Relaxed structures: Fm-3m Au(100) on I-4 ZnIn2Se4(100)

8 cells of Au(100) on 1 of ZnIn2Se4(100), with [011] along [010]; the film is strained by −0.7% and −1.9% in the plane and +2.0% along its normal. The learned potential PET-MAD placed the film on the substrate, for up to three pairs of terminations. DFT then relaxed up to 6 Å on each side of the interface, with the rest of the substrate held and the rest of the film rigid, and the same atoms of each slab alone.

The interface (Au48In16Se32Zn8), relaxed in r2SCAN+rVV10:
104
Lattice="5.7044 0 0 0 11.5475 0 0 0 48" pbc="T T F"
Se 4.326 10.201 6.53
Se 1.536 7.035 6.579
In 0.022 8.534 7.895
Zn 2.514 6.176 8.489
In 3.219 11.057 8.579
Se 1.354 4.264 9.454
Se 4.468 1.53 9.576
Se 4.177 7.357 9.727
Se 1.326 9.952 9.825
Zn 0.011 0.024 11.112
In 2.836 2.9 11.095
In 5.69 5.774 11.098
Se 4.202 10.03 12.325
Se 1.624 7.292 12.447
Se 1.229 1.518 12.599
Se 4.354 4.256 12.72
In 2.852 0 13.949
Zn 2.852 5.774 13.949
In 0 8.661 13.949
Se 1.35 4.256 15.178
Se 4.476 1.518 15.299
Se 4.081 7.292 15.451
Se 1.502 10.03 15.573
Zn 0 0 16.801
In 2.852 2.887 16.801
In 0 5.774 16.801
Se 4.202 10.03 18.03
Se 1.624 7.292 18.151
Se 1.229 1.518 18.303
Se 4.354 4.256 18.425
In 2.852 0 19.654
Zn 2.852 5.774 19.654
In 0 8.661 19.654
Se 1.35 4.256 20.882
Se 4.476 1.518 21.004
Se 4.081 7.292 21.156
Se 1.502 10.03 21.277
Zn 0 0 22.506
In 2.852 2.887 22.506
In 0 5.774 22.506
Se 4.202 10.03 23.734
Se 1.624 7.292 23.856
Se 1.226 1.517 24.014
Se 4.347 4.269 24.136
Zn 2.927 5.849 25.386
In 5.657 8.616 25.355
In 2.738 11.423 25.359
Se 4.497 1.369 26.542
Se 1.213 4.588 26.583
Se 4.134 7.311 26.993
Se 1.364 9.976 27.056
In 2.805 2.965 27.708
Zn 5.326 11.393 28.288
In 0.463 6.351 28.507
Se 1.636 1.157 29.251
Se 4.53 4.049 29.281
Au 3.448 11.096 30.094
Au 1.399 8.108 30.421
Au 0.363 10.673 30.737
Au 4.2 8.547 30.827
Au 3.844 5.808 30.968
Au 1.086 5.478 31.087
Au 4.053 2.361 31.172
Au 1.19 2.673 31.2
Au 2.311 9.861 32.597
Au 2.534 7.087 33.039
Au 2.607 1.024 33.087
Au 5.47 1 33.072
Au 5.42 4.035 33.12
Au 2.612 4.089 33.106
Au 5.376 6.964 33.069
Au 5.18 9.768 33.173
Au 1.147 2.561 35.147
Au 3.995 2.575 35.132
Au 1.131 5.497 35.141
Au 3.977 5.478 35.148
Au 1.109 8.371 35.103
Au 1.143 11.194 35.102
Au 3.924 8.353 35.181
Au 3.955 11.232 35.182
Au 2.549 1.132 37.216
Au 5.401 1.132 37.216
Au 2.549 4.019 37.216
Au 5.401 4.019 37.216
Au 2.549 6.906 37.216
Au 5.401 6.906 37.216
Au 2.549 9.793 37.216
Au 5.401 9.793 37.216
Au 1.119 2.565 39.328
Au 3.971 2.565 39.328
Au 1.119 5.452 39.328
Au 3.971 5.452 39.328
Au 1.119 8.339 39.328
Au 3.971 8.339 39.328
Au 1.119 11.226 39.328
Au 3.971 11.226 39.328
Au 2.547 1.123 41.42
Au 5.399 1.123 41.42
Au 2.547 4.01 41.42
Au 5.399 4.01 41.42
Au 2.547 6.897 41.42
Au 5.399 6.897 41.42
Au 2.547 9.784 41.42
Au 5.399 9.784 41.42

The strained slab of Fm-3m Au(100) alone (Au48), relaxed in r2SCAN+rVV10:
48
Lattice="5.7044 0 0 0 11.5475 0 0 0 24" pbc="T T F"
Au 1.081 2.56 6.858
Au 3.933 2.56 6.858
Au 1.081 5.447 6.858
Au 3.933 5.447 6.858
Au 1.081 8.334 6.858
Au 3.933 8.334 6.858
Au 1.081 11.221 6.858
Au 3.933 11.22 6.858
Au 2.505 1.117 8.907
Au 5.357 1.117 8.907
Au 2.505 4.004 8.907
Au 5.357 4.003 8.907
Au 2.506 6.891 8.907
Au 5.358 6.89 8.907
Au 2.505 9.777 8.908
Au 5.357 9.777 8.908
Au 1.075 2.561 10.985
Au 3.928 2.561 10.985
Au 1.077 5.448 10.985
Au 3.929 5.447 10.985
Au 1.076 8.335 10.985
Au 3.928 8.334 10.985
Au 1.077 11.222 10.985
Au 3.929 11.221 10.985
Au 2.5 1.117 13.05
Au 5.352 1.117 13.05
Au 2.5 4.003 13.05
Au 5.352 4.003 13.05
Au 2.5 6.89 13.05
Au 5.352 6.89 13.05
Au 2.5 9.777 13.05
Au 5.352 9.777 13.05
Au 1.071 2.55 15.162
Au 3.923 2.55 15.162
Au 1.071 5.437 15.162
Au 3.923 5.437 15.162
Au 1.071 8.324 15.162
Au 3.923 8.324 15.162
Au 1.071 11.211 15.162
Au 3.923 11.211 15.162
Au 2.498 1.108 17.254
Au 5.351 1.108 17.254
Au 2.498 3.995 17.254
Au 5.351 3.995 17.254
Au 2.498 6.882 17.254
Au 5.351 6.882 17.254
Au 2.498 9.768 17.254
Au 5.351 9.768 17.254
